Relaxed structures: amorphous Si50Hf40La10 oxide

A learned potential made each cell by melting and quenching, and DFT then relaxed it at 0 K.

A cell of the glass, with its volume free (Hf13La4O66Si17), relaxed in r2SCAN+rVV10:
100
Lattice="11.3489 0 0 0 11.3489 0 0 0 11.3489" pbc="T T T"
O 0.038 0.113 0.077
O 3.8 2.283 0.062
Si 5 7.258 0.348
O 6.186 6.163 0.449
O 8.331 9.757 0.433
O 10.6 4.447 0.48
Si 5.286 2.293 0.629
O 5.839 0.775 0.816
O 2.297 4.453 0.956
Si 9.737 9.163 1.002
O 8.423 2.976 1.124
Hf 7.888 6.533 1.412
O 3.99 7.433 1.587
Si 11.262 0.241 1.688
O 5.48 3.108 2.003
O 9.371 7.932 2.037
O 10.358 10.266 2.031
O 10.551 1.618 2.109
O 6.837 7.967 2.241
Hf 9.998 3.465 2.272
O 1.365 0.16 2.413
Si 2.118 4.347 2.53
O 8.398 5.269 2.816
O 0.59 4.003 2.978
Si 3.804 6.614 2.955
O 4.986 5.515 3.072
O 2.359 5.882 3.077
O 3.303 3.512 3.318
Si 4.911 3.886 3.295
Hf 8.113 8.686 3.594
O 2.065 9.474 3.926
Si 1.586 11.017 3.948
O 7.395 10.392 3.994
O 9.514 3.632 4.264
O 3.843 7.585 4.253
O 5.908 3.717 4.571
O 0.065 11.088 4.585
O 2.759 0.538 4.661
O 7.354 7.22 4.729
O 7.993 1.53 4.942
Hf 7.986 5.261 4.89
Si 2.441 8.26 4.922
O 1.257 7.25 5.14
O 9.731 8.886 5.108
La 0.475 5.173 5.255
Si 9.032 2.64 5.481
O 9.601 6.085 5.634
O 5.382 0.355 5.711
Si 10.623 10.176 5.7
Si 3.774 0.735 5.938
Hf 7.402 11.061 5.882
O 4.061 2.333 6.186
O 7.958 3.688 6.226
Hf 6.186 2.475 6.317
O 2.098 4.314 6.337
O 3.176 8.771 6.28
La 5.406 7.676 6.356
O 10.247 2.413 6.474
O 9.445 10.999 6.485
O 7.285 9.152 6.579
Hf 8.746 7.669 6.684
O 0.455 9.745 6.691
O 7.311 6.219 6.983
O 3.102 11.319 7.177
O 7.316 1.169 7.4
Hf 3.523 3.865 7.574
O 4.275 5.961 7.64
O 5.649 3.735 7.742
Hf 2.096 9.72 7.772
O 1.426 7.669 8.07
La 9.587 1.286 8.319
O 9.768 7.84 8.304
O 6.177 7.832 8.747
O 0.227 0.438 8.804
O 3.398 2.314 8.81
O 3.795 8.831 8.886
Hf 2.93 6.746 8.993
O 2.448 4.777 9.108
La 6.383 5.508 9.127
O 6.01 10.446 9.394
O 10.811 5.404 9.523
Hf 11.342 7.726 9.539
Si 5.315 8.98 9.471
O 1.074 9.579 9.659
O 8.812 3.542 9.943
Si 0.906 11.152 10.104
Si 2.749 1.918 10.205
O 2.444 0.308 10.294
O 1.334 2.681 10.447
O 4.311 6.572 10.408
O 8.089 1.067 10.508
Si 9.669 4.871 10.526
O 1.496 6.71 10.525
Hf 1.198 4.658 10.689
O 6.325 3.03 10.879
O 8.573 5.984 10.869
Si 7.907 2.61 11.017
O 5.434 8.775 11.143
Hf 6.881 10.877 11.105
O 10.579 8.521 11.183

A cell of the glass, with its volume free (Hf14La2O65Si17), relaxed in r2SCAN+rVV10:
98
Lattice="11.2482 0 0 0 11.2482 0 0 0 11.2482" pbc="T T T"
O 8.117 0.513 0.318
Si 4.031 2.975 0.259
O 1.678 5.263 0.296
O 0.515 2.042 0.426
O 5.595 2.555 0.439
O 3.098 1.692 0.479
O 2.663 9.754 0.573
O 7.301 4.587 0.792
Si 4.076 9.056 0.913
O 0.132 10.537 0.907
O 3.698 7.399 1.129
O 4.018 4.176 1.429
Hf 0.875 8.674 1.531
O 7.46 9.138 1.495
Hf 9.302 10.481 1.462
O 4.928 9.833 1.971
O 7.616 2.542 2.174
Hf 2.362 5.428 2.184
Hf 5.963 3.822 2.25
O 9.74 1.016 2.402
O 10.279 8.814 2.443
Hf 0.296 2.42 2.468
O 1.262 7.046 2.628
O 1.502 3.873 2.898
Si 8.845 2.182 3.171
O 9.978 3.338 3.228
Hf 6.427 9.505 3.24
O 1.814 9.628 3.171
O 3.525 0.404 3.416
O 5.202 2.461 3.394
O 6.117 5.396 3.402
O 1.011 0.93 3.506
O 8.306 10.26 3.611
O 3.576 6.162 3.663
Si 2.094 11.066 3.909
O 5.501 7.934 3.961
Si 4.746 1.147 4.147
Si 5.104 6.373 4.152
O 5.961 0.026 4.285
Hf 9.84 8.905 4.405
O 8.299 1.788 4.62
La 2.332 7.939 5.037
O 8.451 7.673 5.066
O 0.122 8.301 5.432
O 9.946 10.746 5.401
Hf 7.811 0.108 5.55
O 2.19 10.687 5.483
O 4.262 1.655 5.617
O 4.941 6.124 5.749
O 7.092 9.543 6.056
Si 7.843 8.169 6.537
O 1.599 6.356 6.557
O 6.877 4.519 6.674
O 6.583 1.31 6.792
O 11.192 1.537 6.803
Si 10.448 0.086 6.851
O 0.289 4.175 6.896
Si 4.955 1.373 7.043
Si 5.95 5.79 6.969
O 6.811 7.126 7.254
O 8.927 0.223 7.468
Si 1.448 5.111 7.52
O 9.106 8.417 7.508
O 2.391 8.758 7.465
Hf 2.339 10.645 7.534
Si 10.845 2.916 7.613
O 9.257 3.098 7.629
O 0.208 10.351 7.598
O 4.218 0.152 7.719
O 2.728 4.161 7.755
La 0.066 7.993 7.822
O 4.986 2.769 7.949
Hf 7.357 3.015 7.875
O 4.991 5.383 8.24
Si 4.12 4.043 8.54
O 0.916 5.806 8.968
O 0.202 2.937 9.133
O 1.964 0.071 9.404
O 7.415 1.615 9.403
O 7.037 9.823 9.367
Hf 8.495 11.153 9.538
O 7.131 4.147 9.599
O 10.341 0.754 9.9
O 3.11 6.748 9.895
O 3.817 3.716 10.077
Si 10.711 2.239 10.408
Si 1.568 6.353 10.388
O 7.885 6.695 10.362
Si 7.024 5.379 10.659
O 5.034 8.558 10.833
Hf 7.435 8.59 10.785
O 9.191 9.534 10.809
O 5.485 5.938 10.863
Si 4.342 7.02 10.866
O 0.807 7.693 10.906
O 9.5 3.104 10.994
Hf 1.718 0.306 11.24
Hf 7.622 2.49 11.245

A cell of the glass, with its volume free (Hf14La4O68Si17), relaxed in r2SCAN+rVV10:
103
Lattice="11.0868 0 0 0 11.0868 0 0 0 11.0868" pbc="T T T"
O 2.399 3.66 0.018
O 10.382 2.992 0.098
O 7.364 4.17 0.074
O 4.078 1.237 0.206
La 9.62 5.696 0.33
O 0.508 0.836 0.413
O 8.379 7.925 0.539
La 0.813 9.244 0.998
Hf 1.13 2.807 1.117
O 5.09 5.403 1.285
O 2.546 6.187 1.298
O 7.218 0.015 1.491
Si 4.112 1.494 1.736
O 0.115 7.059 1.697
O 5.873 8.392 1.656
O 0.481 4.521 1.877
Hf 4.281 7.295 1.941
Hf 6.588 4.214 1.955
O 5.36 2.444 2.158
Si 1.187 5.953 2.214
Hf 7.702 8.903 2.181
O 2.73 2.075 2.361
O 8.307 5.257 2.385
O 3.02 8.965 2.385
O 4.583 0.095 2.58
O 9.733 9.546 2.687
O 7.72 2.56 2.779
Hf 6.517 0.898 3.296
Si 3.602 10.038 3.486
O 10.133 2.267 3.735
O 1.532 5.984 3.781
O 4.328 6.522 3.759
O 7.078 10.127 3.826
O 6.227 4.808 3.92
O 7.576 7.632 3.877
O 2.62 0.053 4.089
Si 10.469 9.685 4.119
Si 8.617 2.586 4.151
Hf 8.294 5.722 4.332
O 0.599 8.663 4.28
O 11.073 0.046 4.409
Hf 3.197 1.937 4.546
O 3.684 3.936 4.462
Si 4.734 5.15 4.473
O 4.407 9.25 4.637
O 1.316 2.419 4.839
O 7.869 1.319 4.895
O 5.283 1.455 4.895
Si 11.061 1.576 4.892
O 9.96 6.424 4.939
O 8.523 3.876 5.045
Hf 0.769 6.958 5.296
O 9.385 9.383 5.384
Hf 7.241 8.933 5.452
O 4.948 5.29 6.133
O 2.607 7.338 6.198
O 5.792 7.702 6.277
O 10.405 1.632 6.362
O 6.308 10.337 6.459
Hf 6.55 1.115 6.581
O 3.198 2.115 6.603
Hf 3.918 8.745 6.597
O 7.483 5.69 6.724
O 3.218 10.565 6.701
O 0.709 5.614 7.016
Si 5.943 6.247 6.999
Si 9.741 9.06 7.017
La 2.829 4.381 7.198
O 10.993 8.06 7.158
O 8.258 8.514 7.374
Si 3.438 0.828 7.527
Si 9.782 0.954 7.688
O 8.184 1.159 7.687
O 9.545 4.234 7.665
O 10.124 10.446 7.709
O 5.067 1.052 7.993
O 1.057 3.378 8.105
Si 11.073 4.536 8.101
Si 8.164 4.948 8.088
O 7.151 3.72 8.519
O 5.616 6.366 8.528
O 2.692 8.319 8.545
Hf 1.06 7.134 8.678
O 4.923 9.156 8.758
O 2.857 0.67 8.991
O 10.497 1.508 9.011
O 2.627 5.744 9.109
O 8.341 6.035 9.262
O 11.029 5.507 9.426
La 7.045 8.023 9.657
Si 3.752 8.503 9.744
Hf 4.595 0.058 9.856
Si 6.512 3.408 9.999
O 4.964 3.85 9.95
O 0.464 8.151 10.223
O 6.642 10.431 10.17
O 6.649 1.816 10.439
Si 10.357 1.468 10.611
Hf 3.639 5.158 10.736
O 4.224 7.291 10.72
O 3.392 9.728 10.739
O 9.019 0.572 10.858
Si 7.427 0.477 11.019

A cell of the glass, with its volume free (Hf13La4O66Si17), relaxed in r2SCAN+rVV10:
100
Lattice="11.0275 0 0 0 11.0275 0 0 0 11.0275" pbc="T T T"
Si 10.396 9.395 0.012
Si 1.215 0.753 0.052
Si 9.824 6.47 0.205
La 4.345 2.197 0.337
O 5.972 9.992 0.282
O 0.378 2.172 0.484
O 0.38 10.479 0.643
Hf 7.457 0.295 0.705
O 4.689 7.551 0.693
O 10.284 7.954 0.747
O 2.626 0.768 0.777
O 1.889 7.689 0.939
O 2.929 4.047 1.222
O 8.884 5.662 1.319
O 6.241 1.489 1.716
O 9.213 0.858 1.888
O 0.681 4.41 2.088
La 5.799 8.409 2.255
Si 2.221 7.678 2.504
La 10.043 2.92 2.634
Si 2.23 4.57 2.59
O 7.498 10.264 2.602
O 3.36 8.85 2.721
Si 8.398 5.885 2.867
O 2.639 6.121 2.938
O 8.695 7.469 3.078
O 6.776 5.724 3.177
Si 8.867 10.936 3.161
O 5.035 10.542 3.375
O 1.122 8.12 3.623
O 9.887 9.812 3.704
Hf 6.324 1.146 3.774
O 6.414 3.182 3.799
O 9.231 4.875 3.808
O 2.4 3.622 3.932
Si 3.631 9.961 3.97
O 2.574 0.142 4.228
Si 6.106 4.659 4.337
Si 9.162 8.449 4.285
O 8.373 0.911 4.373
O 10.892 1.727 4.414
O 4.571 5.003 4.703
O 7.791 8.861 4.977
Hf 1.814 1.784 5.061
O 10.229 7.678 5.236
Si 0.866 7.788 5.203
O 3.84 8.889 5.15
O 5.409 1.164 5.422
O 1.289 6.22 5.398
Hf 2.81 4.955 5.704
O 6.919 4.999 5.717
La 10.203 5.066 6.109
Hf 9.766 0.919 6.189
O 1.222 3.667 6.206
O 1.493 8.731 6.329
O 3.2 2.039 6.574
O 0.817 1.141 6.762
O 9.492 2.889 6.814
O 6.118 7.385 6.766
Hf 7.063 9.169 6.804
O 8.045 11.011 6.922
O 5.299 9.991 6.959
O 10.341 10.217 7.031
Si 6.614 5.881 7.055
O 3.504 6.569 7.059
Hf 3.645 8.738 7.164
Hf 4.776 0.914 7.265
O 2.983 10.64 7.414
O 3.157 4.246 7.629
O 8.134 5.878 7.635
O 10.569 6.443 7.839
O 6.201 2.212 7.903
O 8.675 8.402 7.87
Hf 1.798 2.593 8.026
Hf 1.099 10.131 8.006
O 5.555 5.255 8.116
Si 3.956 5.51 8.252
Si 9.157 6.939 8.38
Si 9.672 2.782 8.459
O 9.802 1.178 8.551
O 2.176 8.581 8.847
Hf 8.902 10.399 8.762
O 0.074 3.45 8.892
O 6.951 9.731 8.929
O 8.375 3.405 9.16
O 4.612 8.722 9.247
Si 6.944 2.556 9.288
O 4.837 0.387 9.399
O 1.318 0.702 9.417
O 10.686 9.397 9.431
O 3.375 5.885 9.695
Si 5.543 9.984 9.706
O 2.554 3.054 9.827
O 7.571 1.129 9.943
O 8.874 6.806 9.968
O 6.006 3.27 10.343
Hf 3.198 7.702 10.433
O 0.023 5.538 10.8
O 8.882 10.018 10.924
Hf 1.196 3.943 10.981

A cell of the glass, with its volume free (Hf14La4O68Si17), relaxed in r2SCAN+rVV10:
103
Lattice="11.0412 0 0 0 11.0412 0 0 0 11.0412" pbc="T T T"
Hf 4.777 4.83 0.322
Hf 7.066 2.57 0.464
Hf 1.234 3.49 0.524
O 8.613 1.308 0.557
O 4.976 2.75 0.594
Hf 9.557 5.532 0.671
Hf 8.322 10.369 0.743
Si 0.247 0.079 0.942
O 8.556 3.758 0.864
Si 2.916 9.415 0.857
O 1.738 10.547 0.852
O 0.281 1.708 1.012
O 11.022 6.804 1.024
O 8.47 8.423 1.019
O 2.273 8.104 1.494
O 4.166 9.957 1.711
O 10.78 4.18 1.795
O 8.072 6.067 1.937
O 6.012 8.021 1.931
O 6.726 10.557 1.885
Hf 9.666 2.5 2.09
Si 0.972 7.397 2.121
Si 7.603 7.582 2.115
O 10.209 10.77 2.139
O 5.272 5.114 2.2
O 2.278 3.67 2.282
Si 5.565 9.536 2.432
O 7.605 2.23 2.639
O 1.68 6.232 3.019
O 0.164 8.289 3.187
Si 2.193 4.76 3.445
O 7.9 8.114 3.612
Si 5.171 4.646 3.757
O 10.453 2.567 3.901
O 5.522 3.074 3.881
O 1.35 0.392 3.958
O 5.367 9.592 4.039
Si 6.941 2.32 4.119
O 3.628 4.931 4.202
Hf 10.797 10.136 4.218
O 1.071 4.525 4.625
O 6.805 0.941 4.938
O 3.839 0.95 4.948
O 6.093 5.443 4.862
Si 0.196 3.234 5.117
O 7.933 3.202 5.068
O 9.701 0.333 5.238
Si 2.233 0.929 5.172
Si 8.28 7.859 5.156
La 0.428 6.994 5.339
O 9.669 8.64 5.389
O 1.077 9.374 5.448
O 8.634 6.285 5.494
Hf 5.286 10.806 5.613
O 1.417 2.297 5.775
O 2.652 7.482 5.756
Hf 7.55 4.746 6.231
La 4.75 7.145 6.178
O 7.098 8.337 6.171
O 10.261 3.772 6.283
O 2.163 0.251 6.681
O 4.248 9.485 6.655
La 8.668 1.209 6.855
O 5.999 3.485 6.926
Hf 2.256 9.206 6.986
O 3.786 4.994 7.15
O 0.77 7.956 7.508
O 6.529 11.036 7.55
Si 4.568 3.634 7.589
O 3.76 2.19 7.793
O 10.25 6.075 7.936
O 6.848 5.936 7.954
Hf 1.588 1.653 8.088
O 10.703 1.992 8.235
O 9.409 10.356 8.201
O 1.545 3.917 8.256
O 8.389 3.988 8.296
O 3.35 7.486 8.301
Hf 10.553 4.066 8.355
La 7.881 8.344 8.435
Si 0.116 7.167 8.72
O 1.095 10.473 8.691
Hf 2.808 5.457 8.963
O 5.718 8.431 9.017
Si 10.655 10.01 9.145
Si 6.264 0.144 9.153
Si 7.54 5.106 9.195
O 4.482 3.946 9.25
O 10.355 8.382 9.481
O 4.687 0.081 9.557
O 1.213 6.43 9.604
Si 4.303 7.967 9.555
O 6.525 1.715 9.682
Hf 4.18 1.95 9.928
O 8.524 6.127 9.996
O 7.327 10.283 10.027
O 2.19 1.957 10.095
O 4.408 6.507 10.308
O 10.778 4.234 10.352
O 6.622 4.45 10.403
O 3.415 9.003 10.422
O 10.398 10.583 10.697
O 2.783 4.621 10.908

A cell of the glass, with its volume free (Hf14La2O65Si17), relaxed in r2SCAN+rVV10:
98
Lattice="10.8379 0 0 0 10.8379 0 0 0 10.8379" pbc="T T T"
O 3.884 2.088 0.109
Si 0.217 0.605 0.242
O 5.261 9.622 0.17
O 1.443 1.616 0.276
La 5.01 4.807 0.296
Hf 0.259 4.606 0.384
O 7.274 3.476 0.756
O 2.747 8.212 0.786
O 9.987 3.142 1.19
O 0.555 6.412 1.234
Hf 6.229 8.215 1.513
O 10.728 0.471 1.859
O 5.731 1.784 1.886
O 7.564 9.684 1.903
O 3.451 10.798 1.94
Si 7.111 2.634 2.131
O 0.491 8.682 2.119
O 6.741 6.321 2.165
O 3.669 4.042 2.378
O 8.23 1.462 2.483
Hf 3.678 1.84 2.487
O 0.992 4.425 2.635
Hf 2.954 9.083 2.6
O 4.771 8.387 2.734
Hf 10.75 2.512 2.926
O 9.165 5.67 2.912
Si 0.038 10.018 2.918
O 1.788 2.076 2.98
Si 8.035 10.735 3.015
O 7.152 3.835 3.238
Si 7.583 5.439 3.224
Hf 0.083 6.416 3.26
Si 2.501 4.532 3.394
O 9.456 10.192 3.645
O 2.5 6.217 3.711
O 1.356 10.297 3.796
O 7.015 10.787 4.252
O 4.118 1.637 4.384
O 9.794 2.45 4.603
O 10.625 7.893 4.605
O 7.33 5.966 4.734
O 2.919 8.568 4.725
O 2.705 3.858 4.847
O 0.298 5.231 4.862
O 4.79 6.488 4.978
Si 3.268 6.991 5.036
Si 3.179 2.402 5.489
Si 7.049 0.408 5.796
O 1.868 1.462 5.754
Si 6.127 6.072 5.814
Hf 1.915 10.33 5.776
O 6.847 2.033 5.953
Si 10.408 8.095 6.178
Hf 8.912 2.494 6.39
Si 10.731 5.158 6.379
O 8.526 0.342 6.503
O 2.672 6.628 6.476
O 5.952 10.341 6.511
O 9.351 4.435 6.643
O 5.993 4.726 6.654
O 8.889 8.337 6.657
O 0.397 9.396 6.735
O 4.03 2.69 6.809
O 6.466 7.29 6.826
O 0.043 6.713 6.978
O 3.39 10.473 6.966
O 10.556 1.889 7.441
O 1.026 4.378 7.376
Hf 5.804 3.031 7.606
Si 7.715 7.775 7.691
Si 4.826 10.337 7.665
Si 0.634 2.953 8.218
O 7.91 2.79 8.273
Hf 2.041 6.244 8.289
O 8.407 6.491 8.445
O 4.734 8.923 8.397
La 9.281 10.312 8.591
O 5.165 0.754 8.671
O 2.068 2.358 8.731
O 7.503 9.007 8.68
O 2.004 8.048 9.143
O 5.485 3.591 9.424
O 3.66 6.092 9.355
O 10.598 3.473 9.481
O 0.297 6.124 9.548
Si 9.437 6.443 9.682
Hf 4.05 8.066 9.98
O 9.814 1.132 10.225
Hf 8.568 2.819 10.171
Si 2.476 2.547 10.294
O 9.624 7.954 10.267
O 7.368 1.128 10.374
O 0.53 10.018 10.435
O 9.093 5.174 10.611
Hf 5.529 0.732 10.679
O 2.185 4.103 10.684
O 5.552 7.063 10.836
Hf 0.796 8.045 10.829
